Relaxed structures: PbAlS2F

In PbAlS2F, every Pb atom was replaced by Sr, Cd, Sn or Ba. Each began in the structure of PbAlS2F, and the atoms and the lattice relaxed within its symmetry.

CdAlS2F (P4/mmm), held on the lattice of PbAlS2F, relaxed in PBEsol (VASP):
{"group": "P4/mmm", "cell": {"a": 4.787, "c": 3.752}, "sites": [["Al", "1a", 0, 0, 0], ["Cd", "1d", 0.5, 0.5, 0.5], ["F", "1b", 0, 0, 0.5], ["S", "2f", 0, 0.5, 0]]}
